Relaxed crystal structures

Zr4Co7Ga (Amm2), relaxed in r2SCAN:
{"group": "Amm2", "cell": {"a": 8.156, "b": 4.857, "c": 8.686}, "sites": [["Zr", "4c", 0.1948, 0, 0.3333], ["Zr", "4c", 0.3138, 0, 0.662], ["Co", "4c", 0.2532, 0, -0.0037], ["Ga", "2a", 0, 0, 0.8309], ["Co", "4d", 0, 0.2502, 0.0838], ["Co", "2b", 0.5, 0, 0.1717], ["Co", "4e", 0.5, 0.2479, 0.9159]]}

FeNi9Ga2 (P-3m1), relaxed in r2SCAN:
{"group": "P-3m1", "cell": {"a": 4.994, "c": 6.115}, "sites": [["Fe", "1a", 0, 0, 0], ["Ga", "2d", "1/3", "2/3", 0.3322], ["Ni", "3e", 0.5, 0, 0], ["Ni", "6i", 0.8341, 0.1659, 0.3318]]}

CoNi8Ga3 (C2/m), relaxed in r2SCAN:
{"group": "C2/m", "cell": {"a": 8.643, "b": 5.038, "c": 6.146, "beta": 90.71}, "sites": [["Ga", "2a", 0, 0, 0], ["Ga", "4i", 0.3298, 0, 0.338], ["Co", "2b", 0, 0.5, 0], ["Ni", "4e", 0.25, 0.25, 0], ["Ni", "4i", 0.8328, 0, 0.332], ["Ni", "8j", 0.5811, 0.2498, 0.3325]]}

FeCoPd10 (P3m1), relaxed in r2SCAN:
{"group": "P3m1", "cell": {"a": 5.483, "c": 6.7}, "sites": [["Pd", "1a", 0, 0, 0], ["Fe", "1b", "1/3", "2/3", 0.3347], ["Co", "1c", "2/3", "1/3", 0.6621], ["Pd", "3d", 0.4997, 0.5003, -0.0001], ["Pd", "3d", 0.8318, 0.1682, 0.3359], ["Pd", "3d", 0.1683, 0.8317, 0.6618]]}

FeCo2Rh9 (P-3m1), relaxed in r2SCAN:
{"group": "P-3m1", "cell": {"a": 5.326, "c": 6.523}, "sites": [["Fe", "1a", 0, 0, 0], ["Co", "2d", "1/3", "2/3", 0.3301], ["Rh", "3e", 0.5, 0, 0], ["Rh", "6i", 0.8328, 0.1672, 0.3345]]}

Ta3FeCo8 (C2/m), relaxed in r2SCAN:
{"group": "C2/m", "cell": {"a": 8.797, "b": 5.186, "c": 6.298, "beta": 91.93}, "sites": [["Ta", "2a", 0, 0, 0], ["Ta", "4i", 0.3283, 0, 0.3391], ["Fe", "2b", 0, 0.5, 0], ["Co", "4e", 0.25, 0.25, 0], ["Co", "4i", 0.8309, 0, 0.33], ["Co", "8j", 0.5807, 0.2508, 0.3342]]}

Ta2Co9Ga (P-3m1), relaxed in r2SCAN:
{"group": "P-3m1", "cell": {"a": 5.114, "c": 6.215}, "sites": [["Ga", "1a", 0, 0, 0], ["Ta", "2d", "1/3", "2/3", 0.3532], ["Co", "3e", 0.5, 0, 0], ["Co", "6i", 0.8361, 0.1639, 0.3259]]}

FeNi8Ga3 (P4/mmm), relaxed in r2SCAN:
{"group": "P4/mmm", "cell": {"a": 3.595, "c": 10.436}, "sites": [["Ga", "1a", 0, 0, 0], ["Ga", "2g", 0, 0, 0.3345], ["Fe", "1c", 0.5, 0.5, 0], ["Ni", "2h", 0.5, 0.5, 0.3345], ["Ni", "4i", 0, 0.5, 0.1652], ["Ni", "2e", 0, 0.5, 0.5]]}

FeNi5Ga2 (P4/mmm), relaxed in r2SCAN:
{"group": "P4/mmm", "cell": {"a": 3.541, "c": 14.417}, "sites": [["Fe", "2f", 0, 0.5, 0], ["Ga", "2g", 0, 0, 0.1365], ["Ni", "2h", 0.5, 0.5, 0.1279], ["Ni", "4i", 0, 0.5, 0.2551], ["Ga", "2g", 0, 0, 0.3779], ["Ni", "2h", 0.5, 0.5, 0.3773], ["Ni", "2e", 0, 0.5, 0.5]]}

FeNi8Ga3 (P4/mmm), relaxed in r2SCAN:
{"group": "P4/mmm", "cell": {"a": 3.54, "c": 21.499}, "sites": [["Fe", "2f", 0, 0.5, 0], ["Ga", "2g", 0, 0, 0.0915], ["Ni", "2h", 0.5, 0.5, 0.0859], ["Ni", "4i", 0, 0.5, 0.1712], ["Ga", "2g", 0, 0, 0.2535], ["Ni", "2h", 0.5, 0.5, 0.253], ["Ni", "4i", 0, 0.5, 0.3354], ["Ga", "2g", 0, 0, 0.4178], ["Ni", "2h", 0.5, 0.5, 0.4177], ["Ni", "2e", 0, 0.5, 0.5]]}

FeNi8Ga3 (Immm), relaxed in r2SCAN:
{"group": "Immm", "cell": {"a": 10.996, "b": 3.667, "c": 6.695}, "sites": [["Ga", "2a", 0, 0, 0], ["Ga", "4e", 0.3225, 0, 0], ["Fe", "2c", 0.5, 0.5, 0], ["Ni", "4f", 0.1614, 0.5, 0], ["Ni", "4j", 0.5, 0, 0.2372], ["Ni", "8m", 0.1647, 0, 0.2564]]}
